Relaxed point defects in La2Ti2O7 (Cmc21)

Each is one defect in a periodic cell, named by the atoms that it adds and removes. Nearby atoms may have rearranged, and its site needn't be the most stable one. Unless it was free, the lattice is the bulk crystal's, which may come from another functional.

V in place of one Ti atom (La16O56Ti15V, charge +1), loosely relaxed in r2SCAN:
88
Lattice="7.8165 0 5.5814 -7.8165 0 5.5814 1.9541 -12.7972 0" pbc="T T T"
O 0.143 -7.261 1.028
O 1.823 -5.043 1.068
O 0.236 -12.58 1.331
O 3.665 -12.595 1.349
O 0.378 -9.881 1.657
O 3.53 -9.865 1.676
O -1.824 -2.387 1.702
O 1.832 -2.423 1.762
La -1.958 -7.482 2.31
V 2.01 -4.205 2.51
O 3.789 -3.992 2.455
La 1.96 -7.919 2.559
Ti -1.868 -4.129 2.564
Ti 0.012 -11.285 2.767
Ti 3.88 -11.272 2.781
La 3.885 -1.463 2.833
La 0.015 -1.274 2.807
O 0.054 -3.912 2.987
O 1.95 -11.608 3.205
O 2.021 -5.558 3.681
O -2.01 -5.519 3.806
O 5.763 -5.513 3.805
O -3.776 -7.62 3.878
O 4.011 -7.627 3.87
O -0.109 -7.55 3.939
O -5.644 -0.266 4.128
O -2.188 -0.226 4.125
O 2.17 -0.241 4.13
O 5.638 -0.233 4.118
O -2.295 -2.922 4.431
O 5.473 -2.927 4.422
O -3.773 -10.426 4.516
O -0.14 -10.408 4.495
O 4.038 -10.414 4.509
O 7.677 -10.424 4.502
O -5.479 -2.981 4.489
O 2.31 -2.952 4.487
La 7.812 -5.353 5.06
La 0.022 -5.296 5.092
O -5.859 -8.851 5.161
O 1.958 -8.831 5.195
La -3.895 -5.059 5.201
La 3.906 -5.001 5.292
Ti 7.789 -8.664 5.384
Ti -3.913 -8.606 5.362
Ti -0.043 -8.649 5.403
Ti 3.915 -8.596 5.371
O -0.008 -1.402 5.38
Ti 5.846 -1.526 5.54
La -1.965 -11.531 5.591
La 5.845 -11.531 5.591
La -5.856 -11.329 5.615
La 1.956 -11.305 5.616
Ti -5.841 -1.558 5.552
Ti -1.979 -1.524 5.551
Ti 1.974 -1.548 5.571
O -1.965 -8.876 5.827
O 5.867 -8.881 5.826
O -3.916 -1.196 5.988
O 3.909 -1.193 5.982
O -4.051 -7.166 6.57
O 0.096 -7.248 6.622
O 3.821 -7.162 6.578
O 1.853 -5.099 6.605
O -1.862 -5.206 6.703
O 5.994 -5.231 6.693
O 0.238 -12.572 6.913
O 3.672 -12.552 6.919
O 0.364 -9.873 7.235
O 3.543 -9.837 7.264
O -1.874 -2.384 7.301
O 1.841 -2.371 7.333
La -1.998 -7.461 7.88
O 3.918 -3.991 8.018
O -1.959 -11.434 8.145
O 5.862 -11.423 8.144
La 1.971 -7.818 8.118
Ti 2 -4.186 8.125
Ti -1.837 -4.112 8.17
Ti 0.011 -11.273 8.345
Ti 3.887 -11.245 8.353
La 3.914 -1.478 8.401
La 0.007 -1.236 8.355
O -0.008 -3.911 8.573
O 1.957 -11.599 8.778
O 2.022 -5.635 9.342
O -0.137 -7.564 9.508
O -0.002 -1.421 10.928

V in place of one Ti atom (La16O56Ti15V, charge -1, atomic moments summing to 1.8 μB), loosely relaxed in r2SCAN:
88
Lattice="7.8165 0 5.5814 -7.8165 0 5.5814 1.9541 -12.7972 0" pbc="T T T"
O 0.026 -1.194 0.41
O -0.1 -7.174 0.98
O 2.083 -5.231 1.177
O -0.392 -9.856 1.665
O 2.111 -2.399 1.68
La 1.945 -7.445 2.304
O -0.01 -3.973 2.38
O 1.953 -11.4 2.533
La -1.933 -7.819 2.564
Ti -1.959 -4.194 2.588
Ti 1.97 -4.119 2.674
Ti -0.017 -11.273 2.753
Ti 3.921 -11.302 2.755
La 0.01 -1.5 2.841
La 3.892 -1.281 2.838
O 3.92 -3.924 3.06
O -1.96 -11.621 3.158
O 5.875 -11.609 3.185
O 0.141 -7.73 3.823
O -1.846 -5.641 3.798
O 5.977 -5.642 3.794
O -4.035 -7.568 3.938
O 3.788 -7.566 3.937
O 1.831 -5.536 3.866
O -1.737 -0.249 4.074
O 1.725 -0.197 4.081
O 1.566 -2.917 4.367
O -4.042 -10.422 4.467
O 0.125 -10.447 4.509
O 3.775 -10.417 4.481
O -1.609 -2.971 4.459
O 6.276 -2.967 4.453
La -3.909 -5.333 5.12
La 3.923 -5.34 5.114
O -1.948 -8.851 5.151
O 5.869 -8.851 5.16
O -3.924 -1.361 5.307
O 3.986 -1.407 5.32
Ti -3.943 -8.678 5.396
Ti 3.871 -8.675 5.394
Ti -0.004 -8.623 5.356
Ti 7.813 -8.627 5.361
La 7.811 -4.957 5.382
La -0.02 -4.932 5.378
Ti -5.884 -1.526 5.547
Ti 5.863 -1.547 5.546
La -5.868 -11.557 5.569
La 1.944 -11.559 5.562
La -1.955 -11.339 5.596
La 5.871 -11.328 5.605
Ti -1.94 -1.547 5.559
V 1.935 -1.479 5.568
O -5.86 -8.902 5.822
O 1.954 -8.9 5.816
O -0.073 -1.21 5.945
O -3.791 -7.291 6.624
O 4.022 -7.293 6.628
O -0.097 -7.171 6.556
O 5.72 -5.123 6.65
O 2.084 -5.238 6.73
O -2.098 -5.118 6.655
O -3.667 -12.577 6.89
O -0.243 -12.553 6.886
O 4.129 -12.6 6.865
O 7.6 -12.552 6.877
O -3.514 -9.899 7.215
O 4.29 -9.908 7.206
O -0.385 -9.85 7.245
O -2.118 -2.378 7.302
O 2.095 -2.402 7.287
O 5.75 -2.378 7.312
La 1.943 -7.455 7.893
O -0.009 -3.964 7.929
O 1.95 -11.408 8.096
La -1.93 -7.822 8.138
Ti -1.96 -4.19 8.176
Ti 1.981 -4.121 8.187
Ti -0.02 -11.267 8.333
Ti 3.917 -11.303 8.325
La -0.006 -1.495 8.373
La 3.919 -1.286 8.364
O 3.915 -3.921 8.62
O 0.141 -7.722 9.415
O 1.832 -5.519 9.428
O -1.676 -0.25 9.673
O 1.697 -0.225 9.665
O 1.575 -2.92 10.004
O 0.13 -10.443 10.091

V in place of one Ti atom (La16O56Ti15V, charge -3, atomic moments summing to 3.6 μB), loosely relaxed in r2SCAN:
88
Lattice="7.8165 0 5.5814 -7.8165 0 5.5814 1.9541 -12.7972 0" pbc="T T T"
O 0.047 -7.284 1.036
O 0.214 -12.603 1.236
O 1.844 -5.27 1.171
O 0.315 -9.931 1.563
O 3.574 -9.89 1.577
O 1.815 -2.421 1.622
O -1.829 -2.387 1.677
La -1.986 -7.454 2.311
O 3.971 -3.964 2.403
La 1.989 -7.475 2.461
Ti 0.017 -11.3 2.73
Ti 3.881 -11.286 2.734
Ti -1.94 -4.136 2.689
V 1.952 -4.057 2.759
La 3.899 -1.505 2.81
La 0.015 -1.305 2.768
O 1.933 -11.625 3.111
O -0.084 -3.92 3.066
O -3.787 -7.797 3.784
O 4.05 -7.74 3.792
O -0.124 -7.534 3.912
O -2.149 -5.529 3.9
O 5.761 -5.534 3.905
O 2.085 -5.677 3.96
O 2.184 -0.227 4.022
O -2.202 -0.208 4.054
O 5.604 -0.223 4.051
O -5.457 -2.93 4.427
O -2.351 -2.885 4.41
O 2.24 -2.916 4.426
O 5.468 -2.895 4.42
O -3.786 -10.45 4.482
O -0.148 -10.397 4.456
O 4.016 -10.425 4.508
O 7.683 -10.406 4.459
La 0.014 -5.324 5.13
O -5.858 -8.826 5.203
O 1.944 -8.817 5.239
La 7.877 -5.301 5.221
Ti 3.911 -8.635 5.323
O -0.02 -1.35 5.263
Ti 0 -8.66 5.351
Ti 7.787 -8.672 5.379
Ti -3.892 -8.632 5.361
La 3.862 -4.962 5.424
La -3.976 -4.872 5.524
La -1.974 -11.511 5.58
La 5.857 -11.515 5.56
La -5.86 -11.295 5.6
La 1.949 -11.302 5.569
Ti -5.857 -1.492 5.574
Ti -1.966 -1.482 5.551
Ti 1.954 -1.494 5.564
Ti 5.852 -1.484 5.558
O -1.957 -8.911 5.799
O 5.85 -8.896 5.792
O 3.88 -1.185 5.937
O -3.891 -1.177 5.957
O -3.926 -7.145 6.522
O 0.085 -7.28 6.615
O 3.822 -7.154 6.55
O 1.779 -5.158 6.748
O -4.142 -12.6 6.799
O 0.251 -12.58 6.836
O 3.638 -12.557 6.822
O -1.796 -5.234 6.788
O 5.982 -5.243 6.778
O 0.358 -9.897 7.195
O 3.528 -9.865 7.228
O -1.789 -2.392 7.249
O 1.785 -2.377 7.268
La -1.933 -7.458 7.894
O 3.876 -3.922 7.911
O -1.938 -11.417 8.101
O 5.83 -11.439 8.075
La 1.981 -7.74 8.078
Ti 1.949 -4.167 8.246
Ti -0.004 -11.293 8.314
Ti 3.887 -11.283 8.325
Ti -1.951 -4.135 8.274
La 3.886 -1.483 8.391
La 0.006 -1.274 8.385
O 0.023 -3.878 8.706
O 1.95 -11.623 8.752
O 2.097 -5.617 9.436
O -0.094 -7.554 9.504
O 2.176 -0.242 9.598
O -0.022 -1.387 10.877

V in place of one Ti atom (La16O56Ti15V, charge -2, atomic moments summing to 2.7 μB), loosely relaxed in r2SCAN:
88
Lattice="7.8165 0 5.5814 -7.8165 0 5.5814 1.9541 -12.7972 0" pbc="T T T"
O 0.026 -1.193 0.397
O -0.115 -7.179 0.981
O 2.078 -5.244 1.196
O 2.139 -2.42 1.632
O -0.409 -9.858 1.654
La 1.945 -7.416 2.306
O -0.021 -3.98 2.352
O 1.944 -11.383 2.498
La -1.938 -7.822 2.586
Ti -1.957 -4.196 2.614
Ti -0.021 -11.278 2.747
Ti 1.96 -4.091 2.745
Ti 3.904 -11.339 2.755
La 0.015 -1.511 2.836
La 3.88 -1.295 2.85
O 3.926 -3.931 3.085
O -1.954 -11.617 3.154
O 5.879 -11.614 3.165
O 0.147 -7.751 3.818
O -1.832 -5.642 3.82
O 5.983 -5.65 3.809
O 3.786 -7.567 3.949
O 1.823 -5.56 3.891
O -4.037 -7.573 3.955
O 1.728 -0.164 3.965
O -1.721 -0.241 4.054
O 1.569 -2.926 4.279
O 6.27 -2.967 4.447
O -4.047 -10.413 4.466
O 0.135 -10.447 4.501
O 3.765 -10.404 4.466
O -1.596 -2.968 4.455
O 5.865 -8.852 5.14
O -1.942 -8.849 5.137
La 3.927 -5.357 5.129
La -3.924 -5.345 5.151
O 3.985 -1.389 5.331
O -3.92 -1.346 5.278
Ti -3.941 -8.695 5.418
Ti 3.87 -8.683 5.41
Ti -0.001 -8.624 5.362
Ti 7.815 -8.633 5.37
La -0.01 -4.911 5.414
La 7.826 -4.936 5.43
Ti -5.873 -1.513 5.548
Ti 5.861 -1.536 5.548
La -5.865 -11.562 5.56
La 1.945 -11.557 5.557
La -1.954 -11.332 5.598
La 5.87 -11.317 5.595
Ti -1.934 -1.533 5.56
V 1.949 -1.404 5.591
O -5.867 -8.901 5.825
O 1.954 -8.901 5.831
O -0.067 -1.21 5.931
O -3.782 -7.297 6.64
O 4.023 -7.294 6.642
O -0.099 -7.171 6.559
O -2.101 -5.111 6.668
O 5.708 -5.128 6.673
O -3.674 -12.576 6.831
O 2.092 -5.238 6.754
O -0.233 -12.554 6.862
O 4.115 -12.577 6.865
O 7.599 -12.55 6.857
O -3.501 -9.907 7.189
O -0.387 -9.855 7.235
O 4.303 -9.901 7.191
O -2.127 -2.378 7.296
O 2.094 -2.423 7.33
O 5.743 -2.383 7.305
La 1.941 -7.439 7.908
O -0.014 -3.971 7.93
O 1.942 -11.393 8.092
La -1.937 -7.844 8.154
Ti -1.957 -4.195 8.201
Ti 1.992 -4.109 8.218
Ti -0.016 -11.276 8.326
Ti 3.919 -11.312 8.32
La -0.006 -1.509 8.37
La 3.917 -1.291 8.355
O 3.919 -3.927 8.653
O 0.142 -7.751 9.409
O 1.819 -5.53 9.458
O 1.694 -0.219 9.63
O -1.68 -0.249 9.651
O 1.564 -2.919 10.003
O 0.125 -10.45 10.088

V in place of one Ti atom (La16O56Ti15V, atomic moments summing to 0.9 μB), loosely relaxed in r2SCAN:
88
Lattice="7.8165 0 5.5814 -7.8165 0 5.5814 1.9541 -12.7972 0" pbc="T T T"
O 0.108 -7.274 1.035
O 1.846 -5.104 1.013
O 0.227 -12.574 1.325
O 3.671 -12.564 1.336
O 0.375 -9.884 1.659
O 3.523 -9.857 1.685
O -1.83 -2.382 1.713
O 1.833 -2.367 1.757
La -1.972 -7.484 2.303
Ti 1.935 -4.202 2.526
O 3.872 -3.957 2.54
La 1.963 -7.836 2.554
Ti -1.928 -4.138 2.569
Ti 0.01 -11.286 2.764
Ti 3.875 -11.27 2.775
La 3.902 -1.467 2.828
La 0.003 -1.275 2.829
O 0.001 -3.896 3.014
O 1.945 -11.613 3.198
O 2.007 -5.631 3.762
O -2.026 -5.539 3.801
O 5.782 -5.539 3.806
O -3.783 -7.641 3.878
O -0.131 -7.582 3.933
O 4.03 -7.644 3.878
O -5.631 -0.252 4.123
O -2.197 -0.229 4.117
O 2.178 -0.239 4.12
O 5.634 -0.23 4.112
O -3.783 -10.433 4.513
O -0.137 -10.426 4.503
O 4.029 -10.43 4.514
O 7.683 -10.431 4.504
O -5.508 -2.963 4.483
O -2.298 -2.923 4.45
O 5.494 -2.926 4.462
O 2.263 -2.911 4.573
La 0.002 -5.318 5.093
La 7.826 -5.33 5.072
O -5.862 -8.852 5.176
O 1.954 -8.848 5.189
La -3.935 -5.061 5.206
La 3.891 -5.072 5.248
Ti -0.035 -8.668 5.397
Ti 7.784 -8.672 5.392
Ti -3.911 -8.622 5.369
Ti 3.908 -8.625 5.368
O -0.014 -1.363 5.381
La -1.969 -11.546 5.588
La 5.843 -11.546 5.586
La -5.862 -11.335 5.615
La 1.956 -11.334 5.617
Ti -5.849 -1.552 5.566
Ti -1.969 -1.523 5.556
V 1.983 -1.538 5.569
Ti 5.839 -1.527 5.556
O -1.961 -8.901 5.827
O 5.857 -8.9 5.825
O -3.915 -1.194 5.989
O 3.908 -1.188 5.983
O 0.1 -7.266 6.621
O -4.02 -7.188 6.575
O 3.804 -7.185 6.578
O 1.841 -5.074 6.601
O -1.881 -5.225 6.702
O 5.967 -5.236 6.696
O 0.222 -12.572 6.909
O 3.688 -12.573 6.9
O 0.376 -9.883 7.243
O 3.533 -9.861 7.262
O -1.857 -2.382 7.299
O 1.835 -2.361 7.34
La -1.982 -7.476 7.882
O -1.959 -11.415 8.143
O 5.858 -11.415 8.14
La 1.965 -7.829 8.128
Ti 1.939 -4.167 8.124
O 3.906 -3.979 8.065
Ti -1.938 -4.134 8.161
Ti 0.007 -11.286 8.347
Ti 3.884 -11.269 8.356
La 3.903 -1.488 8.408
La 0.001 -1.277 8.362
O -0.019 -3.905 8.581
O 1.958 -11.621 8.77
O 2.009 -5.643 9.32
O -0.133 -7.583 9.511
O 0.001 -1.39 10.932
